Relaxed structures: I4/mmm Y2BiO2(103) on Cmcm BaPd(010)

5 cells of Y2BiO2(103) on 8 of BaPd(010), with [35-1] along [10-1]; the film is strained by −0.7% and −4.3% in the plane and +3.2% along its normal. The learned potential PET-MAD placed the film on the substrate, for up to three pairs of terminations. DFT then relaxed up to 6 Å on each side of the interface, with the rest of the substrate held and the rest of the film rigid, and the same atoms of each slab alone.

The interface (32 Ba, 20 Bi, 40 O, 32 Pd and 40 Y atoms), relaxed in r2SCAN+rVV10:
164
Lattice="8.7894 9.2219 0 -8.7894 9.2219 0 0 0 35.84" pbc="T T F"
Ba -2.197 5.771 6.756
Ba 2.198 5.771 6.756
Ba -6.592 10.382 6.756
Ba -2.197 10.382 6.756
Ba 2.198 10.382 6.756
Ba 6.592 10.382 6.756
Ba -2.197 14.993 6.756
Ba 2.198 14.993 6.756
Pd -0.003 3.467 7.736
Pd -4.398 8.078 7.736
Pd -0.003 8.078 7.736
Pd 4.391 8.078 7.736
Pd -4.398 12.689 7.736
Pd -0.003 12.689 7.736
Pd 4.391 12.689 7.736
Pd -0.003 17.3 7.736
Pd 0.003 1.16 9.236
Pd -4.391 5.771 9.236
Pd 0.003 5.771 9.236
Pd 4.398 5.771 9.236
Pd -4.391 10.382 9.236
Pd 0.003 10.382 9.236
Pd 4.398 10.382 9.236
Pd 0.003 14.993 9.236
Ba -2.2 3.462 10.075
Ba 2.195 3.462 10.075
Ba -6.594 8.073 10.075
Ba -2.2 8.073 10.075
Ba 2.195 8.073 10.075
Ba 6.59 8.073 10.075
Ba -2.2 12.684 10.075
Ba 2.195 12.684 10.075
Ba -0.025 1.161 12.607
Ba 4.427 5.767 12.633
Ba 4.427 10.377 12.634
Ba -0.024 14.981 12.608
Ba -4.339 5.767 12.659
Ba -0.035 5.779 12.665
Ba -4.338 10.376 12.658
Ba -0.034 10.364 12.666
Pd -6.564 8.071 13.344
Pd 2.214 3.445 13.382
Pd 6.568 8.073 13.437
Pd 2.214 12.701 13.386
Pd -2.199 3.452 13.482
Pd -2.158 8.072 13.543
Pd 2.193 8.072 13.452
Pd -2.199 12.689 13.481
Pd 2.193 5.749 14.831
Pd -6.6 10.367 14.846
Pd 2.194 10.394 14.831
Pd 2.189 15 14.851
Pd 6.647 10.361 15.032
Pd -2.143 15.003 15.026
Pd -2.171 5.753 15.068
Pd -2.172 10.389 15.072
Ba 0.061 17.292 15.855
Ba 0.055 3.395 15.951
Ba -4.413 8.072 15.963
Ba 4.384 8.071 16.005
Ba 4.38 12.603 15.989
Ba 0.054 12.743 15.952
Ba -4.409 12.762 15.988
Ba 0.067 8.068 16.142
O 0.31 17.293 18.422
O 0.322 2.636 18.457
O 0.348 6.313 18.529
O 0.348 9.828 18.53
O 0.321 13.504 18.457
Bi 4.146 6.163 19.112
Bi 4.146 9.978 19.113
Y -7.632 9.962 19.276
Bi -4.676 11.698 19.277
Bi 4.113 13.664 19.278
Y 1.158 15.4 19.275
Y -1.807 2.549 19.429
Y 1.172 4.463 19.435
Y -1.802 6.236 19.414
Bi -4.695 8.07 19.367
Y 6.985 8.07 19.422
Y -1.802 9.905 19.414
Y 1.172 11.677 19.436
Y -1.807 13.592 19.429
Y 1.189 8.071 19.579
O -0.906 4.404 20.127
O 7.903 9.926 20.084
O -0.906 11.737 20.127
O -0.886 15.437 20.083
O -0.923 8.07 20.168
O 6.507 8.07 21.538
O -2.278 2.538 21.554
O -2.283 6.225 21.566
O -2.284 9.916 21.566
O -2.278 13.602 21.553
Bi 1.463 2.51 22.275
Y -4.414 6.228 22.313
Bi 1.475 6.197 22.327
Bi -7.336 8.07 22.261
Y 4.375 8.07 22.312
Y -4.414 9.912 22.313
Bi 1.475 9.944 22.328
Y 4.376 11.765 22.311
Y -4.414 13.597 22.311
Bi 1.463 13.632 22.275
Y -1.43 4.388 22.372
Y -1.439 8.071 22.386
Y 7.367 9.916 22.354
Y -1.43 11.752 22.372
Y -1.422 15.447 22.354
O -3.528 4.377 23.091
O 5.261 6.229 23.075
O -3.531 8.07 23.1
O 5.261 9.912 23.075
O -3.528 11.764 23.091
O 3.848 4.382 24.503
O -4.941 6.226 24.503
O 3.848 8.07 24.503
O -4.941 9.915 24.503
O 3.848 11.759 24.503
Y -4.044 4.382 25.28
Y 1.75 4.383 25.253
Y 4.745 6.226 25.28
Y -4.044 8.071 25.28
Y 1.749 8.072 25.253
Y -7.04 9.916 25.253
Y 4.745 9.915 25.28
Y -4.044 11.759 25.28
Y 1.75 11.76 25.253
Y 1.75 15.449 25.253
Bi -1.174 2.536 25.37
Bi -1.174 6.225 25.37
Bi 7.615 8.069 25.37
Bi -1.174 9.914 25.37
Bi -1.174 13.602 25.37
O 2.635 6.226 26.04
O -6.154 8.071 26.04
O 2.635 9.915 26.04
O -6.154 11.76 26.04
O 2.635 13.604 26.04
O 1.311 4.381 27.482
O 1.311 8.07 27.482
O -7.478 9.915 27.482
O 1.311 11.759 27.482
O 1.311 15.448 27.482
Y 2.205 2.537 28.191
Y 2.205 6.226 28.191
Y -6.584 8.071 28.191
Y 2.205 9.915 28.191
Y 2.205 13.604 28.191
Y -0.692 4.383 28.38
Bi -3.66 6.22 28.374
Y -0.692 8.072 28.38
Bi 5.129 8.064 28.374
Bi -3.66 9.909 28.374
Y 8.098 9.916 28.38
Y -0.691 11.76 28.38
Bi 5.129 11.753 28.374
Bi -3.66 13.597 28.374
Y -0.692 15.449 28.38
O 0.18 2.538 29.136
O 0.18 6.227 29.136
O 0.18 9.915 29.136
O 0.18 13.604 29.136
O 0.18 17.293 29.136

The strained slab of I4/mmm Y2BiO2(103) alone (20 Bi, 40 O and 40 Y atoms), relaxed in r2SCAN+rVV10:
100
Lattice="8.7894 9.2219 0 -8.7894 9.2219 0 0 0 24" pbc="T T F"
O 0.152 2.547 6.686
O 0.137 6.228 6.687
O 0.148 9.906 6.685
O 0.107 13.62 6.675
O 0.106 17.282 6.675
Bi 3.975 10.153 7.34
Bi 3.98 13.418 7.34
Y 1.012 4.388 7.432
Y 1.009 8.067 7.435
Bi -4.814 8.254 7.365
Y -7.806 9.906 7.412
Bi -4.817 11.557 7.361
Y 0.981 11.771 7.408
Y 0.966 15.45 7.43
Bi 3.935 6.214 7.483
Y -1.886 2.547 7.62
Y -1.906 6.228 7.6
Y 6.848 8.073 7.606
Y -1.89 9.909 7.622
Y -1.941 13.605 7.61
O -1.006 4.399 8.32
O -1.007 8.057 8.321
O 7.76 9.907 8.308
O -1.029 11.769 8.308
O -1.042 15.451 8.311
O -2.381 6.228 9.737
O 6.419 8.075 9.75
O -2.338 2.544 9.77
O -2.336 9.912 9.772
O -2.363 13.603 9.756
Bi -7.381 8.088 10.449
Bi 1.418 9.937 10.442
Bi 1.415 13.593 10.439
Bi 1.413 2.522 10.45
Y -1.492 4.391 10.542
Y -4.487 6.229 10.515
Bi 1.392 6.222 10.488
Y -1.491 8.064 10.543
Y 4.305 8.069 10.511
Y -4.464 9.919 10.509
Y 7.299 9.914 10.541
Y -1.486 11.764 10.544
Y 4.324 11.761 10.51
Y -4.481 13.605 10.509
Y -1.5 15.451 10.538
O -3.583 4.391 11.287
O 5.206 6.228 11.291
O -3.581 8.066 11.289
O 5.208 9.914 11.286
O -3.577 11.763 11.288
O 3.816 4.383 12.695
O -4.973 6.228 12.695
O 3.816 8.072 12.695
O -4.973 9.917 12.695
O 3.816 11.761 12.695
Y 1.717 4.385 13.446
Y 1.717 8.073 13.446
Y -7.072 9.918 13.446
Y 1.717 11.762 13.446
Y 1.717 15.451 13.446
Y -4.076 4.384 13.472
Y 4.713 6.228 13.472
Y -4.076 8.072 13.472
Y 4.713 9.917 13.472
Y -4.076 11.761 13.472
Bi -1.207 2.538 13.562
Bi -1.207 6.227 13.562
Bi 7.582 8.071 13.562
Bi -1.207 9.915 13.562
Bi -1.207 13.604 13.562
O 2.603 6.228 14.232
O -6.187 8.073 14.232
O 2.602 9.917 14.232
O -6.187 11.761 14.232
O 2.603 13.606 14.232
O 1.279 4.383 15.675
O 1.279 8.072 15.675
O -7.511 9.916 15.675
O 1.279 11.761 15.675
O 1.279 15.449 15.675
Y 2.173 2.539 16.384
Y 2.173 6.228 16.384
Y -6.617 8.072 16.384
Y 2.173 9.917 16.384
Y 2.173 13.605 16.384
Y -0.724 4.385 16.573
Bi -3.693 6.222 16.567
Y -0.724 8.073 16.573
Bi 5.096 8.066 16.567
Bi -3.693 9.911 16.567
Y 8.065 9.918 16.573
Y -0.724 11.762 16.573
Bi 5.096 11.755 16.567
Bi -3.693 13.599 16.567
Y -0.724 15.451 16.573
O 0.147 2.54 17.329
O 0.147 6.228 17.329
O 0.147 9.917 17.329
O 0.147 13.606 17.329
O 0.147 17.295 17.329
